Relaxed point defects in In3GaSb4 (I-42m)

Each is one defect in a periodic cell, named by the atoms that it adds and removes. Nearby atoms may have rearranged, and its site needn't be the most stable one. Unless it was free, the lattice is the bulk crystal's, which may come from another functional.

Sn in place of one Sb atom (Ga16In48Sb63Sn, charge -1), relaxed in r2SCAN+rVV10:
128
Lattice="0 -12.8386 -12.8131 -12.8386 0 -12.8131 12.8386 0 -12.8131" pbc="T T T"
In -3.19 -12.836 -35.236
In 3.163 -12.801 -35.201
In 0.037 -9.675 -35.201
Sn 1.524 -11.313 -33.564
Ga 0.031 -12.815 -32.067
In 3.173 -9.669 -32.075
In -3.182 -9.629 -32.022
Ga 0.005 -6.437 -32.043
Sb -1.523 -11.335 -30.483
Sb 4.892 -11.295 -30.493
Sb 1.549 -7.948 -30.491
In 0.004 -9.628 -28.851
In -3.211 -12.831 -28.824
In 6.418 -9.636 -28.833
Sb -4.747 -11.165 -27.164
Sb 1.676 -11.167 -27.178
Sb 8.09 -11.164 -27.173
Sb -1.668 -8.098 -27.175
Sb 4.748 -8.091 -27.172
Sb 1.676 -4.749 -27.173
In -6.422 -12.834 -25.612
Ga -9.625 -9.626 -25.619
Ga -3.208 -9.625 -25.64
Ga 3.21 -9.632 -25.644
In -6.418 -6.422 -25.614
In 0 -6.42 -25.619
In 6.419 -6.42 -25.614
In 0 0.001 -25.592
Sb -8.107 -11.173 -24.077
Sb -1.682 -11.157 -24.084
Sb 4.738 -11.153 -24.082
Sb 11.153 -11.133 -24.079
Sb -4.734 -8.107 -24.076
Sb 1.688 -8.105 -24.083
Sb 8.108 -8.101 -24.084
Sb -1.679 -4.734 -24.079
Sb 4.737 -4.732 -24.085
Sb 1.705 -1.685 -24.08
In -6.438 -9.628 -22.425
In 0.001 -9.628 -22.426
In 6.427 -9.628 -22.423
In -9.624 -6.441 -22.422
In -3.208 -6.417 -22.424
In 3.21 -6.413 -22.424
In 9.631 -6.42 -22.414
In 0.001 -3.19 -22.425
In 6.417 -3.209 -22.416
Sb -4.892 -11.304 -20.764
Sb 1.536 -11.303 -20.763
Sb 7.964 -11.3 -20.763
Sb -1.534 -7.957 -20.761
Sb 4.884 -7.955 -20.765
Sb 11.312 -7.956 -20.783
Sb -4.882 -4.883 -20.762
Sb 1.536 -4.878 -20.765
Sb 7.953 -4.885 -20.766
Sb 4.879 -1.531 -20.783
Sb -7.951 -7.956 -20.743
Sb -1.536 -1.538 -20.745
Ga 6.429 -12.835 -19.23
In -3.215 -9.633 -19.211
In 3.212 -9.628 -19.207
Ga -6.414 -6.419 -19.235
Ga 0.003 -6.416 -19.232
Ga 6.423 -6.421 -19.228
In -9.626 -3.215 -19.21
In -3.208 -3.211 -19.214
In 3.21 -3.192 -19.21
In 9.628 -3.214 -19.21
Ga 6.402 -0.003 -19.231
Sb -1.523 -11.312 -17.673
Sb 4.896 -11.314 -17.673
Sb 7.951 -7.952 -17.68
Sb -4.893 -7.943 -17.671
Sb 1.524 -7.945 -17.672
Sb -7.938 -4.895 -17.672
Sb -1.525 -4.895 -17.672
Sb 4.891 -4.893 -17.682
Sb 11.319 -4.896 -17.681
Sb -4.89 -1.527 -17.669
Sb 1.507 -1.532 -17.667
Sb 7.945 -1.524 -17.681
In 3.209 -12.835 -16.01
In 0.002 -9.63 -16.01
In 6.423 -9.626 -16.015
In -9.633 -6.419 -16.019
In -3.207 -6.419 -16.017
In 3.213 -6.417 -16.015
In 9.633 -6.42 -16.021
In -6.419 -3.207 -16.016
In 0.006 -3.216 -16.009
In 6.42 -3.21 -16.022
In 12.836 -3.211 -16.016
In 3.213 -0.001 -16.037
In 9.627 -0.002 -16.017
Sb -1.676 -8.093 -14.354
Sb 4.743 -8.096 -14.355
Sb -4.744 -4.745 -14.355
Sb 8.095 -4.746 -14.358
Sb -8.093 -1.676 -14.354
Sb -1.677 -1.678 -14.356
Sb 4.743 -1.672 -14.361
Sb 11.168 -1.669 -14.354
Sb 1.676 -11.162 -14.346
Sb 1.675 -4.749 -14.35
Ga -3.213 -9.638 -12.828
In 0.006 -6.424 -12.797
Ga -9.638 -3.212 -12.828
Ga -3.208 -3.21 -12.82
Ga 3.217 -3.214 -12.824
Ga 9.631 -3.21 -12.824
In 0.003 -0.001 -12.81
In 6.421 -0.003 -12.805
Sb 1.668 -8.108 -11.263
Sb -1.685 -4.738 -11.267
Sb 4.735 -4.738 -11.261
Sb -4.737 -1.688 -11.268
Sb 1.687 -1.685 -11.269
Sb 8.108 -1.681 -11.265
In 0.005 -3.215 -9.61
In 6.422 -3.208 -9.61
In -3.214 0.001 -9.611
In 3.213 0 -9.611
Sb -1.535 -1.537 -7.953
Sb 1.54 -4.89 -7.95
Sb 4.887 -1.532 -7.946
Ga 0.001 -0.003 -6.416
Sb 1.53 -1.526 -4.859

Sn in place of one Sb atom (Ga16In48Sb63Sn, charge +1), relaxed in r2SCAN+rVV10:
128
Lattice="0 -12.8386 -12.8131 -12.8386 0 -12.8131 12.8386 0 -12.8131" pbc="T T T"
In -3.2 -12.834 -35.225
In 3.159 -12.796 -35.198
In 0.039 -9.681 -35.195
Sn 1.518 -11.32 -33.572
Ga 0.021 -12.814 -32.037
In 3.17 -9.671 -32.046
In -3.19 -9.632 -32.016
Ga -0.002 -6.441 -32.028
Sb -1.532 -11.331 -30.478
Sb 4.886 -11.297 -30.488
Sb 1.544 -7.953 -30.488
In -6.415 -9.629 -28.824
In -0.003 -9.628 -28.829
In 6.415 -9.632 -28.812
In -3.21 -6.422 -28.821
In 3.208 -6.421 -28.811
In -0.006 -3.214 -28.821
Sb -4.747 -11.162 -27.161
Sb 1.672 -11.167 -27.171
Sb 8.087 -11.168 -27.169
Sb -1.675 -8.097 -27.165
Sb 4.744 -8.094 -27.16
Sb 1.67 -4.75 -27.169
Ga -9.625 -9.624 -25.62
Ga -3.211 -9.629 -25.621
Ga 3.205 -9.634 -25.624
Ga 9.617 -9.635 -25.626
In -6.422 -6.423 -25.609
In -0.003 -6.421 -25.604
In 6.417 -6.418 -25.592
Ga 3.201 -3.215 -25.627
In -0.01 -0.001 -25.597
Sb -8.106 -11.171 -24.087
Sb -1.686 -11.159 -24.075
Sb 4.734 -11.156 -24.075
Sb 11.149 -11.139 -24.084
Sb -4.741 -8.105 -24.075
Sb 1.682 -8.105 -24.076
Sb 8.102 -8.103 -24.074
Sb -1.683 -4.734 -24.076
Sb 4.731 -4.733 -24.075
Sb 1.694 -1.682 -24.088
In -6.437 -9.633 -22.414
In -0.001 -9.632 -22.411
In 6.42 -9.631 -22.408
In -9.631 -6.438 -22.41
In -3.21 -6.42 -22.412
In 3.205 -6.417 -22.409
In 9.63 -6.426 -22.393
In -6.422 -3.209 -22.411
In 0.002 -3.192 -22.414
In 6.413 -3.209 -22.395
Sb -4.898 -11.308 -20.76
Sb 1.53 -11.307 -20.754
Sb 7.955 -11.306 -20.757
Sb -1.539 -7.958 -20.76
Sb 4.882 -7.954 -20.757
Sb 11.316 -7.966 -20.78
Sb -4.888 -4.887 -20.76
Sb 1.527 -4.881 -20.761
Sb 7.949 -4.889 -20.758
Sb 4.871 -1.524 -20.785
Sb -7.959 -7.962 -20.748
Sb -1.532 -1.53 -20.749
In -3.216 -9.638 -19.204
In 3.207 -9.63 -19.198
Ga -6.42 -6.423 -19.21
Ga -0.004 -6.42 -19.219
Ga 6.417 -6.42 -19.214
In -9.634 -3.215 -19.2
In -3.212 -3.211 -19.196
In 3.204 -3.19 -19.207
In 9.625 -3.214 -19.2
Ga 6.396 -0.006 -19.217
Sb -1.53 -11.314 -17.671
Sb 4.889 -11.315 -17.669
Sb -4.893 -7.952 -17.67
Sb 7.951 -7.951 -17.681
Sb 1.52 -7.947 -17.671
Sb -7.948 -4.894 -17.671
Sb -1.529 -4.893 -17.67
Sb 4.885 -4.886 -17.681
Sb 11.312 -4.899 -17.678
Sb -4.894 -1.528 -17.669
Sb 1.505 -1.533 -17.667
Sb 7.938 -1.528 -17.679
In -0.003 -9.631 -16.003
In -3.212 -6.422 -16
In 3.208 -6.414 -16.011
In -6.422 -3.211 -16
In -0.001 -3.216 -15.991
In 6.414 -3.209 -16.008
In -9.635 0 -16.001
In -3.217 0 -15.991
In 3.207 -0.004 -16.017
In 9.62 -0.004 -16.01
Sb -1.682 -8.098 -14.353
Sb 4.744 -8.093 -14.363
Sb -4.747 -4.747 -14.351
Sb 8.091 -4.747 -14.356
Sb -8.099 -1.679 -14.353
Sb 4.738 -1.676 -14.352
Sb 11.157 -1.677 -14.357
Sb 1.673 -11.163 -14.348
Sb 1.675 -4.747 -14.348
Sb -1.682 -1.681 -14.344
In -0.001 -6.424 -12.792
Ga -3.215 -3.218 -12.797
Ga 3.209 -3.214 -12.806
Ga 9.624 -3.212 -12.811
In -6.421 -0.002 -12.793
In -0.001 -0.002 -12.792
In 6.414 -0.003 -12.793
Sb 1.669 -8.106 -11.27
Sb -1.686 -4.746 -11.26
Sb 4.734 -4.742 -11.261
Sb -4.744 -1.688 -11.261
Sb 1.681 -1.686 -11.261
Sb 8.101 -1.681 -11.263
In 0 -3.218 -9.595
In -3.218 -0.002 -9.597
In 3.207 0 -9.596
Sb 1.533 -4.896 -7.944
Sb -1.537 -1.538 -7.949
Sb 4.881 -1.537 -7.944
Ga -0.006 -0.006 -6.402
Ga 6.417 -0.001 -6.403
Sb 1.525 -1.53 -4.856

Sn in place of one Sb atom (Ga16In48Sb63Sn, atomic moments summing to 0.6 μB), relaxed in r2SCAN+rVV10:
128
Lattice="0 -12.8386 -12.8131 -12.8386 0 -12.8131 12.8386 0 -12.8131" pbc="T T T"
In -3.192 -12.833 -35.231
In 3.159 -12.797 -35.202
In 0.039 -9.675 -35.198
Sn 1.521 -11.314 -33.579
Ga 0.029 -12.811 -32.058
In 3.17 -9.674 -32.065
In -3.181 -9.627 -32.017
Ga -0.001 -6.444 -32.034
Sb -1.523 -11.333 -30.483
Sb 4.886 -11.296 -30.493
Sb 1.549 -7.954 -30.494
In -3.209 -12.829 -28.817
In -6.414 -9.623 -28.822
In 0 -9.625 -28.846
In 6.413 -9.639 -28.824
In 3.202 -6.424 -28.825
In -0.008 -3.216 -28.824
Sb -4.748 -11.167 -27.164
Sb 1.672 -11.169 -27.186
Sb 8.086 -11.167 -27.171
Sb -1.671 -8.096 -27.174
Sb 4.746 -8.092 -27.167
Sb 1.671 -4.752 -27.172
In -6.422 -12.834 -25.61
Ga -9.627 -9.626 -25.613
Ga -3.211 -9.626 -25.633
Ga 3.205 -9.636 -25.638
Ga 9.621 -9.637 -25.632
In -6.42 -6.422 -25.612
In -0.006 -6.419 -25.617
In 6.416 -6.422 -25.601
Ga 3.199 -3.215 -25.633
In -0.008 -0.002 -25.591
Sb -8.108 -11.173 -24.078
Sb -1.688 -11.158 -24.082
Sb 4.738 -11.153 -24.082
Sb 11.155 -11.132 -24.078
Sb -4.738 -8.108 -24.076
Sb 1.686 -8.103 -24.085
Sb 8.112 -8.1 -24.077
Sb -1.681 -4.732 -24.077
Sb 4.736 -4.727 -24.079
Sb 1.7 -1.682 -24.083
In -6.438 -9.632 -22.421
In -0.001 -9.629 -22.423
In 6.425 -9.629 -22.416
In -9.628 -6.441 -22.414
In -3.211 -6.418 -22.422
In 3.207 -6.413 -22.418
In 9.631 -6.422 -22.397
In -6.418 -3.21 -22.421
In 0.002 -3.189 -22.42
In 6.413 -3.207 -22.4
Sb -4.902 -11.312 -20.762
Sb 1.534 -11.304 -20.76
Sb 7.967 -11.298 -20.756
Sb -1.542 -7.96 -20.76
Sb 4.884 -7.953 -20.76
Sb 11.313 -7.963 -20.786
Sb -4.884 -4.884 -20.762
Sb 1.534 -4.873 -20.76
Sb 7.951 -4.884 -20.762
Sb -1.53 -1.53 -20.752
Sb 4.869 -1.527 -20.789
Sb -7.959 -7.964 -20.748
Ga 6.424 -12.835 -19.224
In -3.221 -9.64 -19.212
In 3.21 -9.628 -19.205
Ga -6.419 -6.423 -19.224
Ga -0.001 -6.418 -19.227
Ga 6.423 -6.419 -19.218
In -9.635 -3.217 -19.208
In -3.208 -3.207 -19.212
In 3.21 -3.189 -19.207
In 9.623 -3.218 -19.202
Ga 6.391 -0.009 -19.223
Sb -1.529 -11.316 -17.671
Sb 4.896 -11.314 -17.669
Sb 7.952 -7.951 -17.679
Sb -4.896 -7.948 -17.669
Sb 1.523 -7.943 -17.669
Sb -7.944 -4.899 -17.672
Sb -1.525 -4.891 -17.672
Sb 4.89 -4.89 -17.681
Sb 11.318 -4.899 -17.683
Sb -4.889 -1.525 -17.67
Sb 1.506 -1.529 -17.672
Sb 7.939 -1.525 -17.684
In 3.205 -12.834 -16.004
In 0 -9.633 -16.005
In -3.208 -6.421 -16.008
In 3.214 -6.414 -16.01
In 9.632 -6.419 -16.018
In -6.421 -3.208 -16.009
In 0.007 -3.211 -16.002
In 6.419 -3.209 -16.017
In 3.213 -0.006 -16.033
In 9.62 -0.008 -16.013
Sb 4.743 -8.094 -14.354
Sb 8.092 -4.748 -14.358
Sb -8.096 -1.676 -14.351
Sb -1.679 -1.678 -14.352
Sb 4.742 -1.675 -14.359
Sb 11.163 -1.673 -14.352
Sb 1.671 -11.164 -14.338
Sb -1.676 -8.093 -14.347
Sb -4.747 -4.746 -14.348
Sb 1.673 -4.748 -14.349
In 0.006 -6.422 -12.792
Ga -3.211 -3.21 -12.804
Ga 3.214 -3.214 -12.815
Ga 9.627 -3.211 -12.816
In 0.002 0.001 -12.806
In 6.418 -0.007 -12.803
Sb 1.667 -8.109 -11.262
Sb -1.688 -4.745 -11.261
Sb 4.733 -4.743 -11.26
Sb -4.746 -1.688 -11.262
Sb 1.682 -1.688 -11.269
Sb 8.108 -1.68 -11.263
In 0.002 -3.218 -9.602
In -3.217 -0.001 -9.603
In 3.211 -0.001 -9.608
Sb 1.533 -4.898 -7.946
Sb -1.541 -1.543 -7.948
Sb 4.884 -1.538 -7.945
Ga -0.004 -0.005 -6.41
Sb 1.524 -1.529 -4.856

One interstitial H atom (Ga6HIn18Sb24, charge +1), loosely relaxed in r2SCAN+rVV10:
49
Lattice="3.2096 -9.6289 -6.4066 3.2096 9.6289 -6.4066 9.6289 -3.2096 6.4066" pbc="T T T"
In 6.462 -3.222 -9.604
H 7.093 2.242 -8.719
Sb 7.994 -4.892 -7.952
Sb 11.333 -1.555 -7.973
Sb 4.932 -1.516 -7.982
Sb 4.901 4.921 -7.904
Sb 8.173 1.332 -7.745
Ga 6.458 -6.434 -6.429
In 9.672 -3.228 -6.403
In 3.236 3.178 -6.403
Ga 6.41 -0.087 -6.311
Sb 7.994 -7.925 -4.872
Sb 11.365 -4.888 -4.865
Sb 4.984 -4.81 -4.929
Sb 14.349 -1.568 -4.939
Sb 7.977 4.909 -4.851
Sb 4.904 7.94 -4.881
Sb 8.008 -1.575 -4.823
Sb 4.936 1.541 -4.849
Sb 11.364 1.526 -4.845
In 2.97 -6.089 -3.533
In 6.502 -9.677 -3.278
In 9.674 -6.403 -3.208
In 12.854 -3.19 -3.186
In 3.233 0.013 -3.213
In 9.663 0.014 -3.192
In 6.472 3.213 -3.185
In 6.454 -3.201 -3.139
Sb 11.186 -8.095 -1.56
Sb 1.707 1.693 -1.566
Sb 8.151 -4.741 -1.539
Sb 11.178 -1.676 -1.54
Sb 4.771 -1.643 -1.546
Sb 8.145 1.686 -1.536
Sb 11.184 4.743 -1.549
Ga 9.622 -9.62 -0.044
In 12.853 -6.378 -0.048
Ga 3.276 -3.177 0.005
Ga 9.655 -3.198 0.02
In 0.051 -0.004 -0.039
In 6.457 0.018 0.001
Ga 9.681 3.205 0.012
In 6.507 -6.354 0.073
Sb 11.193 -4.734 1.54
Sb 8.13 -1.662 1.538
Sb 11.215 1.674 1.538
In 9.66 -6.396 3.217
In 6.473 -3.203 3.199
In 9.659 0.017 3.193

One interstitial H atom (Ga6HIn18Sb24, charge -1), loosely relaxed in r2SCAN+rVV10:
49
Lattice="3.2096 -9.6289 -6.4066 3.2096 9.6289 -6.4066 9.6289 -3.2096 6.4066" pbc="T T T"
In 9.613 -0.079 -9.693
In 6.341 3.182 -9.699
In 6.269 -3.149 -9.524
Sb 7.975 1.547 -8.098
Sb 7.893 -4.873 -7.965
Sb 11.286 -1.563 -7.992
Sb 4.859 4.852 -7.993
Sb 5.056 -1.345 -7.768
Ga 6.39 -6.433 -6.425
In 9.619 -3.249 -6.435
Ga 12.827 -0.031 -6.431
Ga 6.382 6.378 -6.423
Ga 7.063 0.652 -5.796
Sb 7.927 -7.983 -4.905
Sb 4.813 -4.904 -4.931
Sb 11.3 -4.917 -4.885
Sb 14.293 -1.617 -4.889
Sb 11.261 1.469 -4.918
H 7.972 1.563 -4.873
Sb 7.912 4.824 -4.914
Sb 4.817 7.87 -4.886
Sb 7.956 -1.629 -4.844
Sb 4.779 1.544 -4.843
In 12.79 3.15 -3.257
In 9.605 -6.449 -3.239
In 6.35 -3.275 -3.218
In 3.138 -0.066 -3.223
In 9.632 -0.093 -3.212
In 6.334 3.203 -3.205
In 9.58 6.364 -3.248
In 12.88 -3.358 -3.129
Sb 11.147 -8.114 -1.571
Sb 8.116 -4.733 -1.582
Sb 4.704 -1.708 -1.561
Sb 11.186 -1.727 -1.55
Sb 1.641 1.648 -1.567
Sb 8.076 1.644 -1.609
Sb 11.126 4.692 -1.588
In 12.886 -6.356 -0.156
In 6.418 -6.441 -0.093
Ga 9.629 -3.214 -0.006
In 6.409 -0.016 -0.042
In 12.796 0.004 -0.022
Ga 9.585 3.161 -0.026
In 12.802 6.377 -0.026
Sb 11.13 -4.814 1.489
Sb 8.062 -1.712 1.519
Sb 11.137 1.676 1.536
In 9.597 -0.023 3.173

One interstitial H atom (Ga6HIn18Sb24, atomic moments summing to 0.5 μB), loosely relaxed in r2SCAN+rVV10:
49
Lattice="3.2096 -9.6289 -6.4066 3.2096 9.6289 -6.4066 9.6289 -3.2096 6.4066" pbc="T T T"
In 6.448 -3.204 -9.611
H 7.222 2.247 -8.697
Sb 7.985 -4.883 -7.968
Sb 4.919 -1.489 -7.999
Sb 11.325 -1.549 -8.002
Sb 4.926 4.91 -7.94
Sb 8.368 1.168 -7.578
Ga 6.432 -6.394 -6.427
In 9.653 -3.2 -6.417
In 3.243 3.213 -6.426
Ga 6.422 -0.086 -6.315
Sb 7.977 -7.912 -4.892
Sb 11.343 -4.867 -4.875
Sb 4.927 -4.806 -4.928
Sb 14.337 -1.502 -4.944
Sb 4.923 1.547 -4.87
Sb 7.968 4.923 -4.854
Sb 4.865 7.963 -4.905
Sb 7.977 -1.595 -4.796
Sb 11.391 1.54 -4.812
In 3.114 -6.264 -3.39
In 6.483 -9.677 -3.305
In 9.661 -6.402 -3.217
In 12.862 -3.158 -3.226
In 3.233 0.02 -3.214
In 9.661 0.009 -3.207
In 6.461 3.215 -3.202
In 6.434 -3.236 -3.138
Sb 11.179 -8.092 -1.573
Sb 1.698 1.692 -1.559
Sb 11.178 4.735 -1.569
Sb 8.14 -4.756 -1.525
Sb 4.756 -1.655 -1.544
Sb 11.182 -1.669 -1.545
Sb 8.138 1.685 -1.55
Ga 9.599 -9.609 -0.057
In 12.851 -6.369 -0.063
Ga 3.234 -3.179 0.007
Ga 9.657 -3.197 0.008
In 6.445 0.022 -0.012
Ga 9.661 3.22 0.004
In 6.519 -6.367 0.115
Sb 11.19 -4.73 1.536
Sb 8.123 -1.66 1.529
Sb 11.203 1.686 1.525
In 9.693 -6.401 3.236
In 6.469 -3.201 3.202
In 9.661 0.016 3.185
In 9.614 -3.185 6.366

One interstitial O atom (Ga6In18OSb24, charge -2), loosely relaxed in r2SCAN+rVV10:
49
Lattice="3.2096 -9.6289 -6.4066 3.2096 9.6289 -6.4066 9.6289 -3.2096 6.4066" pbc="T T T"
In 6.475 -3.163 -9.604
In 9.59 0.002 -9.618
Sb 7.958 -4.897 -7.959
Sb 11.352 -1.493 -8.001
Sb 4.93 4.931 -7.996
Sb 4.893 -1.534 -7.932
Sb 7.948 1.549 -7.934
Ga 6.318 -6.429 -6.472
In 9.63 -3.151 -6.472
In 3.269 3.218 -6.468
Ga 6.42 0.015 -6.385
In 3.225 -3.192 -6.32
Ga 12.84 -0.001 -6.347
Sb 7.812 -7.929 -4.902
Sb 11.308 -4.734 -4.861
Sb 7.939 -1.55 -4.872
Sb 14.426 -1.545 -4.879
Sb 4.845 1.509 -4.872
Sb 11.336 1.583 -4.853
Sb 7.986 4.928 -4.887
Sb 4.88 7.985 -4.919
Sb 4.953 -4.838 -4.839
In 9.859 -6.677 -3.447
In 9.663 -0.012 -3.273
In 6.386 3.256 -3.307
In 3.242 -6.392 -3.236
In 12.882 -3.146 -3.165
In 6.447 -3.19 -3.082
In 3.2 0.023 -3.091
In 12.785 3.323 -3.125
In 9.717 6.309 -3.106
Sb 8.225 -4.869 -1.687
Sb 8.058 1.668 -1.726
Sb 1.55 1.803 -1.685
Sb 11.142 -1.663 -1.532
Sb 11.193 -8.098 -1.421
Sb 4.844 -1.558 -1.443
Sb 11.021 4.574 -1.341
In 6.47 -6.365 -0.043
Ga 9.619 -3.313 -0.045
Ga 3.262 -3.158 -0.033
In 6.643 0.222 0.242
Ga 9.105 2.694 0.479
Sb 8.091 -1.843 1.514
Sb 11.299 1.671 1.543
Sb 11.185 -4.713 1.589
O 7.973 1.559 1.611
In 9.368 0.2 2.941
In 9.618 -3.217 6.245

One interstitial O atom (Ga16In48OSb64), loosely relaxed in r2SCAN+rVV10:
129
Lattice="0 -12.8386 -12.8131 -12.8386 0 -12.8131 12.8386 0 -12.8131" pbc="T T T"
Sb 1.852 -11.015 -33.91
O 1.444 -12.391 -32.574
Sb -1.531 -11.313 -30.496
Sb 4.831 -11.341 -30.544
Sb 1.522 -7.946 -30.512
In 6.362 -9.673 -28.871
In -6.414 -9.65 -28.831
In 0.019 -9.647 -28.846
In -3.202 -6.43 -28.841
Sb -4.689 -11.174 -27.214
Sb 1.691 -11.183 -27.187
Sb 8.056 -11.181 -27.203
Sb -1.648 -8.098 -27.193
Sb 4.743 -8.099 -27.189
Sb 1.674 -4.745 -27.189
Ga -3.169 -9.646 -25.663
Ga 3.22 -9.639 -25.654
Ga 9.58 -9.649 -25.664
In -6.397 -6.442 -25.629
In 0.014 -6.423 -25.627
In 6.408 -6.423 -25.622
Sb -7.971 -11.138 -24.221
Sb -1.657 -11.183 -24.109
Sb 4.735 -11.17 -24.092
Sb 11.088 -11.205 -24.117
Sb -4.686 -8.112 -24.11
Sb 1.692 -8.117 -24.096
Sb 8.083 -8.116 -24.087
Sb -1.657 -4.728 -24.094
Sb 4.722 -4.738 -24.089
Sb 1.679 -1.682 -24.097
In -9.498 -12.818 -22.615
In -6.375 -9.63 -22.459
In 12.673 -9.614 -22.46
In 0.013 -9.652 -22.445
In 6.403 -9.64 -22.426
In -3.174 -6.424 -22.444
In 3.205 -6.429 -22.431
In 9.584 -6.408 -22.433
In -6.422 -3.24 -22.427
In 0.014 -3.208 -22.412
In 6.361 -3.189 -22.407
Sb -4.872 -11.321 -20.79
Sb 1.544 -11.321 -20.775
Sb 7.935 -11.315 -20.763
Sb -1.525 -7.981 -20.78
Sb 4.876 -7.963 -20.764
Sb -7.849 -7.881 -20.809
Sb -4.841 -4.883 -20.78
Sb 1.528 -4.905 -20.762
Sb 7.92 -4.871 -20.773
Sb -1.556 -1.555 -20.767
Sb 4.815 -1.508 -20.77
Sb 11.244 -7.93 -20.746
In -3.207 -9.648 -19.225
In 3.211 -9.647 -19.212
In 9.596 -9.642 -19.199
In -9.525 -9.491 -19.249
Ga -6.355 -6.392 -19.239
Ga -0.007 -6.446 -19.232
Ga 6.406 -6.42 -19.234
In -9.625 -3.227 -19.221
In -3.198 -3.23 -19.206
In 3.153 -3.196 -19.196
In 9.614 -3.209 -19.226
Ga -6.418 -0.027 -19.229
Ga -0.089 -0.233 -19.019
Sb -1.524 -11.334 -17.69
Sb 4.899 -11.33 -17.679
Sb -4.91 -7.988 -17.682
Sb 1.522 -7.968 -17.676
Sb 7.929 -7.943 -17.671
Sb -7.936 -4.913 -17.695
Sb -1.55 -4.949 -17.662
Sb 4.879 -4.884 -17.696
Sb 11.302 -4.893 -17.693
Sb -4.886 -1.549 -17.675
Sb 7.92 -1.526 -17.701
Sb 1.464 -1.714 -17.498
In -0.01 -9.649 -16.023
In -3.239 -6.47 -16.014
In -9.634 -6.424 -16.032
In 3.217 -6.431 -16.042
In -6.42 -3.237 -16.029
In 6.418 -3.223 -16.032
In -9.626 -0.017 -16.03
In -3.179 -0.027 -16.038
In 3.179 -0.047 -16.046
In -0.038 -3.39 -15.88
Sb 1.675 -11.181 -14.371
Sb -1.686 -8.126 -14.351
Sb 4.75 -8.097 -14.375
Sb -4.747 -4.764 -14.36
Sb 8.1 -4.755 -14.372
Sb -8.088 -1.693 -14.375
Sb 4.744 -1.688 -14.373
Sb 11.149 -1.679 -14.38
Sb 1.699 -4.855 -14.277
Sb -1.683 -1.71 -14.342
Ga 3.22 -9.642 -12.854
In -6.336 -0.04 -12.89
In -0.003 -6.5 -12.752
Ga -9.637 -3.214 -12.838
Ga -3.224 -3.233 -12.808
Ga 3.231 -3.237 -12.83
Ga 9.635 -3.224 -12.837
In 0.027 -0.033 -12.828
In 6.413 -0.022 -12.812
In 12.831 -0.012 -12.827
Sb -1.685 -4.763 -11.269
Sb 4.746 -4.768 -11.279
Sb -4.747 -1.71 -11.256
Sb 1.701 -1.712 -11.279
Sb 8.089 -1.715 -11.282
Sb 1.686 -8.18 -11.232
In 3.206 -6.439 -9.626
In 0 -3.223 -9.628
In -3.193 -0.014 -9.64
In 3.217 -0.019 -9.621
In 9.586 -0.035 -9.604
Sb 1.539 -4.896 -7.969
Sb -1.532 -1.55 -7.965
Sb 4.889 -1.555 -7.958
Ga -6.439 0 -6.459
Ga -0.004 -6.412 -6.434
Ga 0.006 -0.018 -6.434
Sb 1.529 -1.542 -4.874
In -0.008 -3.216 -3.22
In -3.228 -0.009 -3.23

One interstitial S atom (Ga6In18SSb24), loosely relaxed in r2SCAN+rVV10:
49
Lattice="3.2096 -9.6289 -6.4066 3.2096 9.6289 -6.4066 9.6289 -3.2096 6.4066" pbc="T T T"
In 6.406 -0.005 -12.78
In 6.382 -3.205 -9.6
In 6.429 3.183 -9.583
Sb 7.941 -4.842 -7.952
Sb 11.367 -1.535 -7.985
Sb 4.855 -1.524 -7.934
Sb 7.967 1.497 -7.948
Sb 4.901 4.87 -7.932
In 9.649 -3.163 -6.439
Ga 6.388 0.017 -6.402
In 9.608 3.22 -6.41
Ga 6.382 6.444 -6.376
Ga 6.301 -6.143 -6.329
Sb 7.73 -7.718 -4.851
Sb 11.26 -4.89 -4.853
Sb 7.935 -1.525 -4.89
Sb 14.367 -1.524 -4.855
Sb 4.865 1.545 -4.86
Sb 11.303 1.547 -4.878
Sb 7.947 4.915 -4.876
Sb 4.744 -4.724 -4.799
Sb 4.866 7.954 -4.827
In 6.456 -9.633 -3.222
In 9.668 -6.527 -3.218
In 6.465 -3.204 -3.185
In 12.839 -3.227 -3.222
In 3.193 0.007 -3.202
In 9.61 0.01 -3.247
In 6.402 3.248 -3.221
In 12.832 3.183 -3.167
In 9.656 6.22 -3.067
Sb 8.114 -4.8 -1.584
Sb 4.701 -1.719 -1.574
Sb 11.169 -1.647 -1.601
Sb 8.083 1.696 -1.597
Sb 11.222 -8.112 -1.506
Sb 11.171 4.589 -1.388
Sb 1.845 1.639 -1.338
In 6.013 0.354 -0.266
Ga 9.595 -3.178 -0.139
Ga 9.64 -9.615 0.008
In 12.724 -6.303 0.044
In 12.814 0.008 0.008
Ga 9.555 3.121 0.11
Sb 11.046 -4.653 1.578
Sb 11.132 1.613 1.604
S 6.934 -0.186 1.931
Sb 8.513 -2.064 1.975
In 9.848 -0.052 3.438
